Relaxed structures from a DFT study of the Σ3 (110) twist grain boundary in rock-salt HfN

They can include metastable forms and reference structures, such as a clean host or a free molecule. Learned potentials proposed many of the starting structures, and made any amorphous part.

One form of the boundary (50 Hf and 50 N atoms), relaxed in r2SCAN:
100
Lattice="5.5424 0 0.0006 0 7.8381 0.0005 1.8245 0.221 28.5729" pbc="T T T"
N 5.078 1.303 0.747
Hf 3.234 2.613 0.818
N 1.388 3.935 0.811
Hf 5.06 5.217 0.799
N 3.238 6.542 0.818
Hf 1.385 7.826 0.817
Hf 4.199 0.041 2.413
N 2.302 1.292 2.421
Hf 0.423 2.591 2.384
N 4.16 3.942 2.378
N 0.455 6.503 2.432
Hf 2.294 5.212 2.485
N 1.347 3.892 3.936
N 5.109 1.28 4.005
Hf 3.195 2.643 3.951
Hf 5.095 5.248 3.996
N 3.262 6.597 3.994
Hf 1.409 7.841 4.101
N 2.345 1.346 5.504
Hf 0.493 2.653 5.545
N 5.866 6.569 5.48
Hf 4.042 7.707 5.686
Hf 1.267 5.459 7.002
Hf 3.261 2.678 7.127
N 5.107 4 7.181
N 3.088 6.611 7.207
Hf 4.168 5.335 8.578
Hf 2.32 0.098 8.685
Hf 5.959 2.69 8.719
N 2.331 4.06 8.688
N 6.028 6.572 8.695
N 4.113 1.444 8.751
Hf 5.055 0.125 10.198
N 3.218 6.666 10.248
N 1.381 1.4 10.306
Hf 3.187 2.742 10.285
N 5.065 4.041 10.265
Hf 1.418 5.304 10.269
Hf 2.285 0.119 11.891
N 4.144 1.404 11.874
Hf 5.991 2.713 11.885
N 2.298 4.035 11.923
Hf 4.152 5.352 11.884
N 5.999 6.641 11.865
Hf 5.068 0.11 13.506
N 1.37 1.422 13.487
Hf 3.225 2.715 13.489
N 5.069 4.039 13.484
Hf 1.382 5.34 13.495
N 3.224 6.642 13.475
N 4.146 1.419 15.098
Hf 5.988 2.721 15.078
N 2.301 4.022 15.088
Hf 4.145 5.345 15.084
N 6 6.639 15.085
Hf 2.302 7.951 15.066
N 5.072 4.026 16.65
N 1.371 1.42 16.707
Hf 3.218 2.709 16.688
Hf 1.379 5.348 16.688
N 3.226 6.657 16.699
Hf 5.085 7.942 16.681
N 4.152 1.395 18.325
Hf 5.952 2.757 18.304
N 2.305 4.02 18.308
Hf 4.183 5.319 18.288
N 5.989 6.661 18.267
Hf 2.315 7.936 18.375
N 3.257 6.617 19.822
N 1.342 1.488 19.878
N 5.039 4 19.884
Hf 1.411 5.371 19.853
Hf 5.05 7.963 19.888
Hf 3.201 2.726 19.995
N 4.282 1.45 21.366
N 2.263 4.061 21.392
Hf 4.109 5.383 21.446
Hf 6.103 2.602 21.57
Hf 3.328 0.354 22.887
Hf 6.877 5.408 23.027
N 1.504 1.492 23.093
N 5.025 6.715 23.069
Hf 5.961 0.22 24.472
N 4.107 1.464 24.579
Hf 2.275 2.813 24.576
N 6.023 4.169 24.637
Hf 4.175 5.418 24.622
N 2.261 6.78 24.568
N 6.915 1.558 26.141
Hf 5.076 2.849 26.088
N 3.21 4.119 26.195
Hf 6.946 5.47 26.189
N 5.068 6.769 26.152
Hf 3.171 8.019 26.16
Hf 5.984 0.235 27.756
N 4.132 1.519 27.755
Hf 2.31 2.844 27.773
N 5.981 4.126 27.762
Hf 4.136 5.448 27.754
N 2.292 6.758 27.826

One form of the boundary (50 Hf and 50 N atoms), relaxed in r2SCAN:
100
Lattice="5.5424 0 -0.0015 0 7.8381 0.0004 1.8077 3.3329 28.6629" pbc="T T T"
Hf 5.077 1.313 0.79
N 3.226 2.612 0.816
Hf 1.384 3.919 0.78
N 5.082 5.226 0.806
Hf 3.232 6.523 0.797
N 1.391 7.844 0.806
Hf 2.302 1.313 2.418
N 0.46 2.614 2.42
Hf 4.155 3.926 2.399
N 2.305 5.221 2.414
Hf 0.463 6.52 2.392
N 4.158 7.845 2.368
Hf 5.042 1.278 4.036
N 3.221 2.613 3.989
N 5.078 5.208 4.029
Hf 3.254 6.571 4.006
N 1.378 7.844 3.976
Hf 1.388 3.91 4.101
N 0.406 2.6 5.502
Hf 2.296 1.298 5.619
Hf 4.158 3.935 5.607
N 2.351 5.263 5.597
Hf 0.446 6.502 5.592
N 4.2 7.83 5.627
N 4.947 5.333 7.052
Hf 5.113 1.418 7.219
Hf 3.153 6.428 7.216
Hf 5.884 4.381 8.66
Hf 2.363 1.682 8.79
N 4.209 2.918 8.836
N 2.17 5.543 8.834
N 6.029 8.307 8.914
Hf 3.235 4.302 10.242
Hf 1.346 6.944 10.229
N 1.382 2.998 10.312
N 5.094 5.52 10.328
Hf 5.051 1.635 10.351
N 3.163 8.248 10.379
N 4.127 3.002 11.94
Hf 6.027 4.256 11.932
N 2.285 5.59 11.896
Hf 4.118 6.879 11.86
N 5.99 8.18 11.941
Hf 2.263 1.701 11.963
Hf 5.047 1.667 13.541
Hf 3.218 4.29 13.534
N 5.055 5.589 13.513
Hf 1.362 6.893 13.531
N 3.213 8.18 13.519
N 1.365 2.984 13.582
N 4.129 2.992 15.144
Hf 5.98 4.28 15.132
N 2.287 5.583 15.15
Hf 4.125 6.882 15.129
N 5.977 8.188 15.081
Hf 2.295 9.506 15.122
N 1.352 2.993 16.722
Hf 1.315 6.916 16.731
N 3.215 8.17 16.724
Hf 5.079 9.471 16.701
Hf 3.224 4.293 16.803
N 5.057 5.582 16.767
N 4.179 2.924 18.284
N 2.248 5.653 18.335
Hf 2.291 9.538 18.312
Hf 5.996 4.228 18.434
Hf 4.108 6.87 18.421
N 5.96 8.174 18.351
N 1.313 2.865 19.749
N 5.172 5.629 19.829
N 3.133 8.254 19.828
Hf 4.98 9.49 19.874
Hf 1.458 6.791 20.003
Hf 4.189 4.744 21.448
Hf 2.23 9.754 21.444
N 2.395 5.839 21.611
N 3.142 3.342 23.037
Hf 5.046 9.875 23.044
Hf 6.896 4.671 23.071
N 4.991 5.909 23.066
Hf 3.184 7.237 23.057
N 6.937 8.572 23.161
N 2.264 5.965 24.634
Hf 5.955 7.263 24.563
Hf 2.3 9.895 24.627
N 5.964 3.328 24.687
Hf 4.089 4.601 24.657
N 4.121 8.559 24.675
N 5.037 5.951 26.25
N 6.883 8.559 26.243
Hf 5.04 9.859 26.246
N 3.184 3.328 26.295
Hf 6.879 4.652 26.271
Hf 3.187 7.246 26.265
N 4.117 8.56 27.847
N 5.951 3.329 27.857
Hf 4.11 4.649 27.866
N 2.26 5.946 27.858
Hf 5.958 7.253 27.883
Hf 2.265 9.86 27.873

One form of the boundary (106 Hf and 106 N atoms), relaxed in r2SCAN:
212
Lattice="5.5424 7.8381 0.0005 -5.5424 7.8381 0.0004 0.8698 0.3362 30.2047" pbc="T T T"
Hf 0.92 1.31 0.011
Hf -2.771 3.919 0
Hf 2.771 3.919 0
N 0.926 5.225 0.016
N 2.773 7.831 0.004
Hf 0.919 9.142 0.017
N 0.929 13.065 0.022
N 1.849 2.629 1.607
Hf -0.024 3.907 1.603
N -1.852 5.231 1.623
N 3.708 5.233 1.63
Hf -3.681 6.532 1.601
Hf 1.856 6.513 1.6
N -0.012 7.823 1.574
N 5.547 7.822 1.561
Hf -1.85 9.159 1.597
Hf 3.695 9.155 1.612
N 1.851 10.477 1.602
Hf -0.021 11.742 1.588
Hf 0.886 1.297 3.183
N -0.934 2.649 3.201
N 0.911 5.203 3.243
Hf -0.896 6.552 3.196
Hf 4.67 6.571 3.217
N -2.795 7.818 3.202
N 2.766 7.805 3.217
Hf 0.919 9.13 3.154
N -0.91 10.474 3.185
N 0.932 13.071 3.231
Hf 2.743 3.915 3.276
Hf 2.746 11.75 3.265
Hf 3.685 9.162 4.736
N 1.807 10.419 4.714
N 1.799 2.592 4.759
Hf -0.013 3.976 4.826
N -1.817 5.286 4.761
N 3.735 5.298 4.794
N 0.01 7.823 4.796
N 5.589 7.802 4.815
Hf -1.888 9.2 4.763
Hf -3.652 6.514 4.942
Hf 1.885 6.521 4.893
Hf -0.031 11.709 4.88
N -0.877 10.361 6.221
N 0.794 5.276 6.277
N -2.695 7.885 6.279
N 2.83 7.879 6.328
Hf 0.971 9.111 6.335
N 0.805 13.091 6.3
Hf 0.922 1.376 6.352
Hf 4.505 6.4 6.507
Hf -0.956 6.552 6.634
Hf 1.703 4.211 7.854
N -0.1 8.06 7.854
Hf 3.73 9.272 7.929
Hf -1.836 9.358 7.872
Hf 1.769 12.07 7.85
N -0.009 2.746 7.996
N 3.554 5.334 8.04
N -2.008 5.373 8.05
Hf -0.935 4.076 9.413
Hf 0.87 9.298 9.443
Hf 0.918 1.453 9.52
N 0.929 5.34 9.518
Hf -2.839 6.651 9.545
Hf 2.767 6.683 9.505
N 2.795 10.644 9.528
N -2.795 10.679 9.479
Hf -0.945 11.957 9.507
N 0.949 13.208 9.522
N 4.572 8.036 9.57
Hf -0.026 14.551 11.02
N -0.029 2.781 11.087
Hf 1.866 4.045 11.099
N -1.877 5.388 11.083
N 3.673 5.421 11.061
Hf 0.004 6.663 11.094
N -3.741 8 11.142
N 1.807 8.01 11.084
Hf -1.869 9.307 11.066
Hf 3.63 9.317 11.092
N 0.001 10.637 11.13
Hf 1.839 11.885 11.084
Hf 0.914 1.458 12.699
Hf -0.951 4.11 12.711
N 0.892 5.399 12.689
Hf -2.795 6.715 12.7
Hf 2.737 6.7 12.686
N -0.948 7.996 12.72
N 4.59 8.008 12.705
Hf 0.875 9.293 12.667
N -2.788 10.608 12.72
N 2.742 10.605 12.723
Hf -0.947 11.928 12.703
N 0.903 13.23 12.684
N -0.024 2.778 14.286
Hf 1.8 4.094 14.311
N -1.875 5.397 14.299
N 3.668 5.392 14.306
Hf -0.03 6.696 14.305
N -3.722 8.006 14.309
N 1.82 8.009 14.295
Hf -1.882 9.318 14.293
Hf 3.672 9.327 14.328
N -0.023 10.614 14.289
Hf 1.821 11.926 14.308
Hf -0.017 14.538 14.313
Hf 0.887 1.477 15.892
Hf -0.951 4.088 15.897
N 0.893 5.401 15.916
Hf -2.802 6.687 15.877
Hf 2.752 6.696 15.912
N -0.95 8.005 15.91
N 4.592 8.008 15.895
Hf 0.9 9.318 15.9
N -2.798 10.623 15.899
N 2.744 10.617 15.905
Hf -0.93 11.92 15.894
N 0.894 13.236 15.918
N -0.033 2.784 17.521
Hf 1.817 4.086 17.501
N -1.872 5.409 17.482
N 3.658 5.406 17.485
Hf -0.005 6.721 17.538
N -3.72 8.006 17.5
N 1.818 8.018 17.485
Hf -1.867 9.314 17.519
Hf 3.664 9.299 17.505
N -0.022 10.615 17.515
Hf 1.821 11.904 17.494
Hf -0.045 14.556 17.506
Hf -0.969 4.129 19.121
N 0.868 5.377 19.075
Hf -2.76 6.697 19.113
Hf 2.739 6.707 19.138
N -0.937 8.004 19.121
N 4.611 8.014 19.062
Hf 0.866 9.351 19.111
N -2.803 10.593 19.144
N 2.747 10.626 19.121
Hf -0.996 11.969 19.106
N 0.899 13.234 19.118
Hf 0.896 1.463 19.185
N -3.702 7.978 20.634
N -0.079 2.806 20.682
Hf 1.815 4.057 20.698
N 3.665 5.335 20.726
N -1.925 5.37 20.677
Hf -1.897 9.331 20.7
Hf 3.709 9.363 20.66
N -0.059 10.674 20.686
Hf -0.048 14.561 20.685
Hf 0 6.716 20.761
Hf 1.805 11.938 20.792
N 2.878 10.641 22.155
N -2.684 10.68 22.164
N 0.879 13.268 22.209
Hf -2.86 6.742 22.275
Hf 2.706 6.656 22.333
Hf -0.899 3.944 22.355
N 0.97 7.954 22.35
Hf -0.833 11.803 22.351
Hf 1.826 9.462 23.571
Hf -3.635 9.614 23.698
N 0.065 2.923 23.905
Hf -0.101 6.903 23.87
N -1.96 8.135 23.876
N 3.565 8.129 23.926
N 0.076 10.738 23.928
Hf -0.052 14.638 23.853
N 1.747 5.653 23.983
Hf 0.9 4.305 25.325
Hf -1.015 9.493 25.312
Hf 4.522 9.5 25.263
Hf 2.758 6.814 25.442
N -4.719 8.212 25.39
N 0.86 8.191 25.409
N -2.865 10.716 25.41
N 2.687 10.728 25.444
Hf 0.883 12.038 25.378
N -0.929 13.422 25.446
N -0.937 5.595 25.491
Hf -2.815 6.852 25.469
Hf -1.876 4.264 26.94
Hf -1.873 12.1 26.929
N -0.062 2.943 26.974
N 1.78 5.54 27.02
N -1.896 8.209 26.987
N 3.665 8.196 27.003
Hf -3.8 9.443 26.987
Hf 1.766 9.462 27.009
N -0.041 10.811 26.962
N 1.804 13.365 27.003
Hf -0.016 14.717 27.022
Hf -0.049 6.884 27.05
Hf 0.891 4.272 28.617
N -0.981 5.537 28.603
Hf -2.825 6.859 28.592
Hf 2.72 6.855 28.608
N -4.677 8.192 28.644
N 0.882 8.191 28.631
Hf -0.986 9.501 28.605
Hf 4.551 9.482 28.603
N -2.838 10.781 28.575
N 2.722 10.783 28.582
Hf 0.894 12.107 28.602
N -0.979 13.385 28.597
N -0.059 2.95 30.182
Hf -0.049 6.872 30.187
N -1.903 8.183 30.201
N -0.056 10.789 30.188
Hf -0.05 14.704 30.194
